Relaxed structures: I4/mcm Pt3Ge(112) on Cmcm Pd3S(110)

2 cells of Pt3Ge(112) on 3 of Pd3S(110), with [1-10] along [1-1-2]; the film is strained by +0.5% and −1.7% in the plane and +1.7% along its normal. The learned potential PET-MAD placed the film on the substrate, for up to three pairs of terminations. DFT then relaxed up to 6 Å on each side of the interface, with the rest of the substrate held and the rest of the film rigid, and the same atoms of each slab alone.

The interface (20 Ge, 54 Pd, 60 Pt and 18 S atoms), relaxed in r2SCAN+rVV10:
152
Lattice="4.5546 6.2993 0 -9.1092 6.2993 0 0 0 40.32" pbc="T T F"
S -1.406 1.577 6.813
S -5.961 7.877 6.813
S -1.406 7.877 6.813
Pd -2.531 4.716 7.57
Pd 2.023 4.716 7.57
Pd -2.531 11.015 7.57
Pd -0.294 3.124 8.117
Pd -4.848 6.319 8.106
Pd -0.293 6.319 8.106
Pd 4.261 6.319 8.106
Pd -4.848 9.423 8.117
Pd -0.294 9.423 8.117
Pd -7.194 7.869 8.723
Pd -2.64 7.869 8.723
Pd 1.915 7.869 8.723
S -3.907 4.725 9.418
S 0.647 4.725 9.418
S -3.907 11.024 9.418
Pd -6.224 4.731 10.142
Pd -1.67 4.731 10.142
Pd 2.885 4.731 10.142
Pd -0.415 1.57 10.467
Pd -4.97 7.869 10.467
Pd -0.415 7.869 10.467
S -7.292 7.875 11.079
S -2.737 7.875 11.079
S 1.817 7.876 11.079
Pd -3.993 4.722 11.765
Pd 0.561 4.722 11.765
Pd -3.993 11.021 11.765
Pd -1.749 3.15 12.442
Pd -6.304 6.299 12.442
Pd -1.749 6.299 12.442
Pd 2.805 6.299 12.442
Pd -6.304 9.449 12.442
Pd -1.749 9.449 12.442
Pd 0.497 1.575 13.093
Pd -4.058 7.874 13.093
Pd 0.497 7.874 13.093
S -5.269 4.726 13.735
S -5.274 11.015 13.722
S -0.731 4.718 13.768
Pd 1.488 4.619 14.434
Pd -3.016 4.765 14.413
Pd -3.011 10.95 14.415
Pd -1.828 1.528 14.769
Pd -1.85 7.846 14.795
Pd -6.371 7.933 14.787
S 0.403 1.445 15.426
S 0.379 7.886 15.445
S -4.163 7.851 15.45
Pd -5.23 4.542 16.049
Pd -5.356 11.017 16.006
Pd -0.822 4.707 16.147
Pd -2.983 3.096 16.72
Pd -7.477 6.221 16.673
Pd 1.322 6.225 16.687
Pd 1.297 3.016 16.82
Pd -3.195 6.298 16.836
Pd -3.157 9.42 16.788
Pd -0.864 1.136 17.425
Pd -0.941 7.945 17.498
Pd -5.413 8.001 17.536
S -6.47 4.605 17.942
S 2.41 4.633 17.897
S -2.068 4.786 18.1
Pd -4.446 11.19 18.575
Pd -4.258 4.401 18.872
Pd 1.35 7.853 18.928
Pd -0.568 3.304 19.046
Pd -7.603 7.484 19.137
Pd -3.199 8.155 19.456
Pt -1.141 6.226 19.671
Pt 1.551 5.182 19.921
Pt -5.702 9.23 19.97
Pt -0.894 0.663 20.182
Pt -6.699 4.8 20.174
Pt -0.76 8.741 20.715
Ge -5.698 7.008 20.881
Pt -3.541 5.972 21.072
Ge -4.461 11.158 21.057
Pt 0.95 2.858 21.284
Ge -1.106 4.301 21.259
Ge 1.297 7.503 21.264
Pt -3.149 3.489 22.344
Pt -7.728 6.61 22.331
Pt -3.122 8.565 22.349
Pt -1.155 6.592 22.512
Pt -5.662 4.579 22.608
Pt 1.374 5.449 22.598
Pt -1.195 1.426 22.728
Pt -5.681 9.782 22.665
Ge -3.293 5.793 23.647
Pt -5.269 7.188 23.588
Ge 1.278 2.531 23.738
Pt -0.681 4.002 23.741
Ge -1.298 8.903 24.011
Pt -3.552 10.785 24.046
Ge 3.399 5.694 24.08
Pt 0.849 7.725 24.14
Pt -3.11 3.906 25.268
Pt -1.377 6.248 25.332
Pt -7.649 6.976 25.289
Pt -3.344 8.289 25.336
Pt -1.153 1.841 25.412
Pt -5.682 4.973 25.365
Pt 1.244 5.165 25.372
Pt -5.927 9.387 25.369
Pt 3.865 5.567 26.52
Pt -0.69 8.716 26.52
Ge 1.335 7.363 26.615
Ge -3.219 10.513 26.615
Ge -1.188 4.291 26.872
Ge -5.742 7.441 26.872
Pt 0.841 2.939 26.963
Pt -3.714 6.088 26.963
Pt 1.498 5.412 28.148
Pt -3.057 8.561 28.148
Pt -1.298 1.485 28.172
Pt -3.248 3.536 28.152
Pt -5.853 4.635 28.172
Pt -1.108 6.51 28.168
Pt -7.803 6.686 28.152
Pt -5.663 9.66 28.168
Pt -0.69 3.934 29.343
Pt -5.244 7.084 29.343
Ge 1.341 2.551 29.459
Ge -3.214 5.701 29.459
Ge 3.424 5.955 29.824
Ge -1.131 9.104 29.824
Pt 0.836 7.666 29.865
Pt -3.718 10.816 29.865
Pt 1.362 5.02 30.8
Pt -3.193 8.17 30.8
Pt -1.259 6.134 30.891
Pt -5.813 9.284 30.891
Pt -1.166 1.89 31.096
Pt -5.721 5.04 31.096
Pt -3.081 3.899 31.284
Pt -7.635 7.049 31.284
Pt 3.768 5.808 32.32
Pt -0.787 8.957 32.32
Ge 1.306 7.734 32.375
Ge -3.249 10.884 32.375
Pt 0.769 3.016 32.605
Pt -3.785 6.166 32.605
Ge -1.137 4.41 32.776
Ge -5.691 7.559 32.776
Pt 1.266 5.587 33.404
Pt -3.288 8.737 33.404
Pt -1.299 6.675 33.545
Pt -5.854 9.824 33.545

The strained slab of I4/mcm Pt3Ge(112) alone (20 Ge and 60 Pt atoms), relaxed in r2SCAN+rVV10:
80
Lattice="4.5546 6.2993 0 -9.1092 6.2993 0 0 0 26.88" pbc="T T F"
Pt 1.416 4.707 6.776
Pt -1.183 5.908 6.826
Pt -3.139 7.856 6.775
Pt -5.738 9.057 6.826
Pt 0.83 2.208 7.451
Pt -3.724 5.358 7.451
Ge 1.282 7.029 7.457
Pt -0.603 8.463 7.531
Ge -3.272 10.178 7.456
Pt -5.157 11.613 7.53
Ge -0.989 3.725 7.794
Ge -5.544 6.875 7.794
Pt -1.298 1.24 8.875
Pt -5.853 4.39 8.876
Pt -3.152 3.266 9.001
Pt -7.706 6.416 9.001
Pt 1.427 5.367 9.366
Pt -1.154 6.537 9.438
Pt -3.127 8.517 9.366
Pt -5.708 9.686 9.438
Ge 1.246 2.426 10.025
Ge -3.309 5.575 10.025
Pt -0.671 3.916 10.294
Pt -5.226 7.065 10.294
Ge 3.44 5.787 10.721
Ge -1.114 8.937 10.721
Pt 0.955 7.62 10.849
Pt -3.6 10.77 10.849
Pt -1.08 1.728 11.942
Pt -3.054 3.848 11.874
Pt -5.634 4.878 11.942
Pt -7.608 6.998 11.874
Pt 1.241 5.058 12.064
Pt -1.359 6.164 12.085
Pt -3.314 8.207 12.064
Pt -5.913 9.314 12.085
Pt 3.882 5.467 13.181
Pt -0.673 8.617 13.181
Ge 1.352 7.264 13.275
Ge -3.203 10.413 13.275
Ge -1.171 4.192 13.533
Ge -5.725 7.341 13.533
Pt 0.857 2.84 13.623
Pt -3.697 5.989 13.623
Pt -1.281 1.386 14.832
Pt -3.232 3.437 14.813
Pt -5.836 4.536 14.832
Pt 1.514 5.313 14.808
Pt -1.092 6.411 14.829
Pt -7.786 6.587 14.813
Pt -3.04 8.462 14.808
Pt -5.646 9.56 14.829
Pt -0.673 3.835 16.003
Pt -5.228 6.985 16.003
Ge 1.358 2.452 16.119
Ge -3.197 5.601 16.119
Ge 3.44 5.855 16.484
Pt 0.853 7.567 16.525
Ge -1.114 9.005 16.484
Pt -3.702 10.716 16.525
Pt 1.379 4.921 17.46
Pt -3.176 8.071 17.46
Pt -1.242 6.035 17.552
Pt -5.797 9.184 17.552
Pt -1.149 1.791 17.756
Pt -5.704 4.941 17.756
Pt -3.064 3.8 17.944
Pt -7.619 6.949 17.944
Pt 3.784 5.708 18.981
Ge 1.322 7.635 19.035
Pt -0.77 8.858 18.981
Ge -3.232 10.785 19.035
Pt 0.786 2.917 19.265
Pt -3.769 6.067 19.265
Ge -1.12 4.31 19.436
Ge -5.675 7.46 19.436
Pt 1.283 5.488 20.064
Pt -3.272 8.637 20.064
Pt -1.283 6.575 20.206
Pt -5.837 9.725 20.206

The interface (20 Ge, 54 Pd, 60 Pt and 18 S atoms), relaxed in r2SCAN+rVV10:
152
Lattice="4.5546 6.2993 0 -9.1092 6.2993 0 0 0 40.32" pbc="T T F"
S -1.406 1.577 6.754
S -5.961 7.877 6.754
S -1.406 7.877 6.754
Pd -2.531 4.716 7.511
Pd 2.023 4.716 7.511
Pd -2.531 11.015 7.511
Pd -4.848 6.319 8.047
Pd -0.293 6.319 8.047
Pd 4.261 6.319 8.047
Pd -0.294 3.124 8.058
Pd -4.848 9.423 8.058
Pd -0.294 9.423 8.058
Pd -7.194 7.869 8.664
Pd -2.64 7.869 8.664
Pd 1.915 7.869 8.664
S -3.907 4.725 9.359
S 0.647 4.725 9.359
S -3.907 11.024 9.359
Pd -6.224 4.731 10.083
Pd -1.67 4.731 10.083
Pd 2.885 4.731 10.083
Pd -0.415 1.57 10.408
Pd -4.97 7.869 10.408
Pd -0.415 7.869 10.408
S -7.292 7.875 11.02
S -2.737 7.875 11.02
S 1.817 7.876 11.02
Pd -3.993 4.722 11.706
Pd 0.561 4.722 11.706
Pd -3.993 11.021 11.706
Pd -1.749 3.15 12.383
Pd -6.304 6.299 12.383
Pd -1.749 6.299 12.383
Pd 2.805 6.299 12.383
Pd -6.304 9.449 12.383
Pd -1.749 9.449 12.383
Pd 0.497 1.575 13.034
Pd -4.058 7.874 13.034
Pd 0.497 7.874 13.034
S -5.309 4.714 13.725
S -0.709 4.72 13.657
S -5.271 11.035 13.696
Pd -3.062 4.59 14.331
Pd 1.549 4.684 14.357
Pd -3.04 11.084 14.387
Pd -1.795 1.6 14.743
Pd -1.84 7.92 14.683
Pd -6.495 7.856 14.769
S -4.222 7.916 15.309
S 0.372 7.778 15.351
S 0.355 1.589 15.534
Pd -0.766 4.82 15.939
Pd -5.399 4.683 16.099
Pd -5.292 10.998 16.052
Pd -3.209 6.262 16.461
Pd -3.2 3.049 16.666
Pd 1.545 6.31 16.669
Pd -3.151 9.41 16.697
Pd 1.322 3.249 16.764
Pd -7.791 6.322 16.915
Pd -0.959 7.721 17.344
Pd -5.587 7.973 17.367
S -2.143 4.711 17.736
Pd -0.908 1.59 17.821
S 2.635 4.72 17.967
S -6.667 4.623 18.051
Pd -4.333 4.849 18.738
Pd 0.023 5.234 18.668
Pd -3.297 7.415 18.839
Pd -4.28 10.8 19.016
Pd 0.962 8.047 19.134
Pd 1.316 2.324 19.342
Pt -1.644 9.321 19.632
Ge -5.616 7.576 19.729
Pt 2.53 5.995 19.814
Ge -1.795 4.583 20.194
Pt -1.248 2.247 20.58
Pt -1.147 6.869 20.77
Pt -5.878 5.516 21.012
Pt -8.405 6.567 20.985
Pt -5.886 9.776 21.066
Pt -3.811 3.533 21.19
Pt 0.649 4.517 21.281
Pt -3.768 7.825 21.393
Pt 1.292 7.183 22.097
Ge 3.249 5.764 22.21
Ge -1.435 8.994 22.161
Pt -3.381 10.412 22.214
Ge 0.579 2.376 22.372
Ge -3.929 5.71 22.557
Pt -1.708 4.637 22.731
Pt -6.3 7.686 22.705
Pt -1.411 2.058 23.826
Pt -1.23 7.167 23.768
Pt -4.006 3.103 23.913
Pt -5.966 5.196 23.921
Pt -8.577 6.293 23.892
Pt -5.83 10.251 23.857
Pt 0.75 5.16 23.96
Pt -3.826 8.274 24.03
Pt 1.181 2.521 24.957
Pt -3.308 5.635 25.011
Ge -1.288 4.256 25.206
Ge -5.914 7.446 25.225
Ge 0.72 7.423 25.35
Ge -3.824 10.603 25.353
Pt 2.796 6.146 25.511
Pt -1.758 9.296 25.511
Pt -1.101 2.32 26.695
Pt -3.707 3.418 26.716
Pt 0.658 4.692 26.72
Pt -5.655 5.469 26.695
Pt -8.262 6.568 26.716
Pt -1.292 6.743 26.7
Pt -3.897 7.842 26.72
Pt -5.847 9.893 26.7
Pt 1.317 7.164 27.905
Pt -3.238 10.314 27.905
Ge 3.342 5.811 27.999
Ge -1.213 8.96 27.999
Ge 0.819 2.739 28.257
Ge -3.736 5.888 28.257
Pt -1.723 4.542 28.408
Pt -6.278 7.691 28.408
Pt -1.294 2.016 29.58
Pt -3.933 3.112 29.61
Pt 0.801 4.985 29.563
Pt -5.849 5.166 29.58
Pt -8.487 6.261 29.61
Pt -1.119 7.098 29.598
Pt -3.754 8.134 29.563
Pt -5.673 10.247 29.598
Ge 1.22 7.21 30.603
Ge -3.335 10.359 30.603
Pt 1.262 2.484 30.654
Pt -3.293 5.634 30.654
Ge -1.255 4.231 31.061
Ge -5.81 7.38 31.061
Pt 3.147 5.935 31.524
Pt -1.408 9.084 31.524
Pt -0.937 2.189 32.432
Pt -3.38 3.522 32.39
Pt 0.828 4.626 32.398
Pt -5.492 5.339 32.432
Pt -1.276 6.438 32.386
Pt -7.934 6.671 32.39
Pt -3.726 7.776 32.398
Pt -5.83 9.587 32.386
Pt 1.17 7.272 32.947
Pt -3.384 10.422 32.947
Ge 1.265 2.501 33.579
Ge -3.29 5.65 33.579

The strained slab of I4/mcm Pt3Ge(112) alone (20 Ge and 60 Pt atoms), relaxed in r2SCAN+rVV10:
80
Lattice="4.5546 6.2993 0 -9.1092 6.2993 0 0 0 26.88" pbc="T T F"
Ge -1.746 4.481 6.63
Ge -6.301 7.631 6.63
Pt 2.885 6.016 7.231
Pt -1.669 9.166 7.231
Pt -1.302 2.348 7.775
Pt -3.766 3.683 7.796
Pt 0.47 4.774 7.753
Pt -5.856 5.497 7.775
Pt -1.64 6.615 7.795
Pt -8.32 6.833 7.796
Pt -4.085 7.924 7.753
Pt -6.195 9.765 7.795
Pt 0.928 7.347 8.6
Pt -3.626 10.497 8.6
Ge 0.785 2.732 9.115
Ge -3.77 5.882 9.115
Pt -1.724 4.481 9.577
Ge 2.83 6.072 9.572
Pt -6.278 7.63 9.577
Ge -1.725 9.222 9.572
Pt -3.954 3.055 10.545
Pt -8.508 6.205 10.545
Pt -1.135 7.027 10.534
Pt -5.69 10.177 10.534
Pt -1.35 1.992 10.587
Pt 0.79 4.999 10.582
Pt -5.904 5.141 10.587
Pt -3.765 8.149 10.582
Pt 1.165 2.471 11.707
Pt -3.39 5.621 11.707
Ge -1.393 4.308 12.059
Ge -5.947 7.458 12.059
Ge 0.732 7.467 12.116
Ge -3.822 10.617 12.116
Pt 2.767 6.103 12.223
Pt -1.788 9.252 12.223
Pt -1.131 2.276 13.407
Pt -3.737 3.375 13.428
Pt 0.628 4.649 13.432
Pt -5.685 5.426 13.407
Pt -8.291 6.524 13.428
Pt -1.322 6.7 13.412
Pt -3.927 7.799 13.432
Pt -5.877 9.85 13.412
Pt 1.287 7.121 14.617
Pt -3.268 10.271 14.617
Ge 3.312 5.768 14.711
Ge -1.243 8.917 14.711
Ge 0.789 2.696 14.969
Ge -3.766 5.845 14.969
Pt -1.753 4.498 15.12
Pt -6.308 7.648 15.12
Pt -1.324 1.973 16.292
Pt -3.963 3.068 16.322
Pt 0.771 4.941 16.275
Pt -5.878 5.123 16.292
Pt -8.517 6.218 16.322
Pt -1.149 7.055 16.31
Pt -3.784 8.091 16.275
Pt -5.703 10.204 16.31
Ge 1.19 7.167 17.315
Ge -3.365 10.316 17.315
Pt 1.232 2.441 17.366
Pt -3.322 5.591 17.366
Ge -1.285 4.188 17.773
Ge -5.839 7.337 17.773
Pt 3.117 5.892 18.236
Pt -1.438 9.041 18.236
Pt -0.967 2.146 19.144
Pt -3.41 3.479 19.102
Pt 0.799 4.583 19.11
Pt -5.522 5.296 19.144
Pt -1.305 6.395 19.098
Pt -7.964 6.628 19.102
Pt -3.756 7.733 19.11
Pt -5.86 9.544 19.098
Pt 1.14 7.229 19.659
Pt -3.414 10.379 19.659
Ge 1.235 2.458 20.291
Ge -3.32 5.607 20.291

The interface (20 Ge, 54 Pd, 60 Pt and 18 S atoms), relaxed in r2SCAN+rVV10:
152
Lattice="4.5546 6.2993 0 -9.1092 6.2993 0 0 0 40.32" pbc="T T F"
S -1.406 1.577 6.79
S -5.961 7.877 6.79
S -1.406 7.877 6.79
Pd -2.531 4.716 7.547
Pd 2.023 4.716 7.547
Pd -2.531 11.015 7.547
Pd -0.294 3.124 8.094
Pd -4.848 6.319 8.083
Pd -0.293 6.319 8.083
Pd 4.261 6.319 8.083
Pd -4.848 9.423 8.094
Pd -0.294 9.423 8.094
Pd -7.194 7.869 8.7
Pd -2.64 7.869 8.7
Pd 1.915 7.869 8.7
S -3.907 4.725 9.395
S 0.647 4.725 9.395
S -3.907 11.024 9.395
Pd -6.224 4.731 10.119
Pd -1.67 4.731 10.119
Pd 2.885 4.731 10.119
Pd -0.415 1.57 10.444
Pd -4.97 7.869 10.444
Pd -0.415 7.869 10.444
S -7.292 7.875 11.056
S -2.737 7.875 11.056
S 1.817 7.876 11.056
Pd -3.993 4.722 11.742
Pd 0.561 4.722 11.742
Pd -3.993 11.021 11.742
Pd -1.749 3.15 12.419
Pd -6.304 6.299 12.419
Pd -1.749 6.299 12.419
Pd 2.805 6.299 12.419
Pd -6.304 9.449 12.419
Pd -1.749 9.449 12.419
Pd 0.497 1.575 13.07
Pd -4.058 7.874 13.07
Pd 0.497 7.874 13.07
S -0.747 4.722 13.713
S -5.308 4.738 13.767
S -5.291 11.019 13.76
Pd 1.492 4.761 14.322
Pd -3.062 4.646 14.379
Pd -3.048 10.96 14.469
Pd -1.843 1.572 14.787
Pd -6.34 7.711 14.781
Pd -1.881 8.126 14.81
S 0.386 1.435 15.4
S 0.341 7.911 15.36
S -4.151 8.021 15.44
Pd -0.786 4.561 16.016
Pd -5.36 4.742 16.144
Pd -5.422 11.165 16.103
Pd 1.495 3.102 16.458
Pd -3.06 6.339 16.544
Pd 1.263 6.277 16.607
Pd -3.226 3.093 16.772
Pd -7.714 6.264 16.855
Pd -3.318 9.519 17.051
Pd -0.773 1.748 17.514
Pd -0.998 7.923 17.523
Pd -5.347 7.609 17.596
S -2.126 4.72 17.841
S 2.167 4.685 17.958
S -6.534 4.756 18.1
Pd -0.043 4.642 18.763
Pd -4.162 5.117 18.811
Pd 4.04 5.626 18.908
Pd 1.74 2.416 19.049
Pd 1.382 7.578 18.96
Ge -4.831 9.44 19.242
Pd -3.099 7.708 19.42
Ge -0.866 6.868 19.769
Pt -1.136 2.467 20.202
Ge -3.561 3.335 20.342
Pt -6.298 5.546 20.291
Ge -8.295 6.987 20.388
Pt -5.419 8.05 21.242
Pt -1.359 9.224 21.298
Pt -3.904 10.5 21.309
Pt -0.923 4.971 21.404
Pt -3.522 5.878 21.393
Pt 3.25 6.233 21.492
Pt 1.115 2.95 21.614
Pt 0.716 7.358 21.609
Ge -0.976 2.084 22.744
Pt -2.962 3.436 22.747
Ge -5.502 5.098 22.652
Pt -7.452 6.566 22.701
Ge -3.586 8.527 22.836
Ge 1.062 5.27 22.899
Pt -5.979 10.271 23.044
Pt -1.624 7.114 23.061
Pt 0.921 2.542 24.336
Pt -1.008 4.643 24.278
Pt -3.691 5.699 24.286
Pt 3.723 6.459 24.285
Pt 1.081 7.55 24.34
Pt -5.547 7.78 24.258
Pt -0.881 9.577 24.262
Pt -3.451 10.661 24.255
Pt 1.566 5.024 25.433
Pt -2.996 8.157 25.468
Ge -0.974 6.819 25.559
Ge -5.528 9.968 25.559
Ge -3.497 3.747 25.817
Ge -8.051 6.896 25.817
Pt -1.469 2.394 25.908
Pt -6.023 5.544 25.908
Pt 1.137 2.816 27.113
Pt -0.811 4.867 27.092
Pt -3.418 5.966 27.113
Pt 3.552 6.141 27.097
Pt 0.947 7.24 27.116
Pt -5.366 8.017 27.092
Pt -1.003 9.291 27.097
Pt -3.607 10.39 27.116
Pt -2.948 3.413 28.302
Pt -7.503 6.562 28.302
Ge -0.925 2.099 28.377
Ge -5.479 5.248 28.377
Ge 1.115 5.288 28.641
Ge -3.439 8.438 28.641
Pt -1.419 7.082 28.795
Pt -5.973 10.232 28.795
Pt 3.733 6.457 29.846
Pt -0.822 9.606 29.846
Pt 0.995 2.493 29.885
Pt -0.929 4.538 29.923
Pt -3.56 5.642 29.885
Pt -5.483 7.688 29.923
Pt 1.117 7.495 29.959
Pt -3.438 10.645 29.959
Pt 1.694 4.953 31.1
Pt -2.86 8.102 31.1
Ge -3.22 3.543 31.198
Ge -7.774 6.692 31.198
Pt -1.157 2.209 31.686
Pt -5.711 5.359 31.686
Ge -0.892 6.767 31.704
Ge -5.446 9.917 31.704
Pt 1.492 2.626 32.579
Pt -3.062 5.776 32.579
Pt 3.894 5.94 32.586
Pt -0.661 9.089 32.586
Pt -0.461 4.609 32.706
Pt 1.321 7.061 32.724
Pt -5.015 7.759 32.706
Pt -3.234 10.21 32.724
Pt -2.739 3.316 33.553
Pt -7.294 6.466 33.553

The strained slab of I4/mcm Pt3Ge(112) alone (20 Ge and 60 Pt atoms), relaxed in r2SCAN+rVV10:
80
Lattice="4.5546 6.2993 0 -9.1092 6.2993 0 0 0 26.88" pbc="T T F"
Ge -3.507 3.783 6.775
Ge -8.062 6.933 6.775
Ge -1.345 7.053 6.852
Ge -5.899 10.202 6.852
Pt -1.42 2.385 7.076
Pt -5.976 5.535 7.076
Pt 1.167 2.861 7.859
Pt -0.799 4.877 7.936
Pt -3.388 6.01 7.859
Pt 3.511 6.132 7.859
Pt 0.94 7.301 7.932
Pt -5.354 8.027 7.936
Pt -1.043 9.282 7.859
Pt -3.615 10.45 7.931
Pt -3.07 3.501 9.255
Pt -7.624 6.65 9.255
Ge 1.108 5.369 9.429
Ge -3.447 8.518 9.429
Ge -1.006 2.236 9.48
Ge -5.56 5.385 9.479
Pt -1.456 7.126 9.542
Pt -6.011 10.276 9.542
Pt 1.025 2.552 10.838
Pt -0.946 4.601 10.806
Pt -3.529 5.702 10.838
Pt 3.698 6.456 10.773
Pt 1.094 7.545 10.826
Pt -5.501 7.75 10.806
Pt -0.857 9.606 10.773
Pt -3.461 10.695 10.826
Pt 1.592 5.021 11.993
Pt -2.962 8.171 11.993
Ge -0.955 6.815 12.102
Ge -5.51 9.964 12.102
Ge -3.479 3.743 12.36
Ge -8.033 6.893 12.36
Pt -1.45 2.391 12.45
Pt -6.005 5.54 12.45
Pt -0.793 4.864 13.635
Pt 3.57 6.138 13.64
Pt -5.348 8.013 13.635
Pt -0.985 9.287 13.64
Pt 1.155 2.812 13.655
Pt -3.399 5.962 13.655
Pt 0.966 7.236 13.659
Pt -3.589 10.386 13.659
Pt -2.93 3.409 14.845
Pt -7.485 6.558 14.845
Ge -0.906 2.095 14.919
Ge -5.461 5.245 14.919
Ge 1.134 5.285 15.184
Ge -3.421 8.434 15.184
Pt -1.4 7.078 15.338
Pt -5.955 10.228 15.338
Pt 1.013 2.489 16.428
Pt -3.542 5.639 16.428
Pt 3.751 6.453 16.389
Pt -0.804 9.603 16.389
Pt -0.91 4.535 16.466
Pt 1.135 7.492 16.502
Pt -5.465 7.684 16.466
Pt -3.419 10.641 16.502
Pt 1.712 4.949 17.642
Pt -2.842 8.099 17.642
Ge -3.201 3.539 17.741
Ge -7.756 6.689 17.741
Pt -1.138 2.205 18.229
Pt -5.693 5.355 18.229
Ge -0.874 6.763 18.247
Ge -5.428 9.913 18.247
Pt 1.51 2.622 19.122
Pt -3.044 5.772 19.122
Pt 3.912 5.936 19.129
Pt -0.642 9.085 19.129
Pt -0.442 4.605 19.249
Pt -4.997 7.755 19.249
Pt 1.339 7.057 19.267
Pt -3.216 10.206 19.267
Pt -2.721 3.312 20.096
Pt -7.276 6.462 20.096
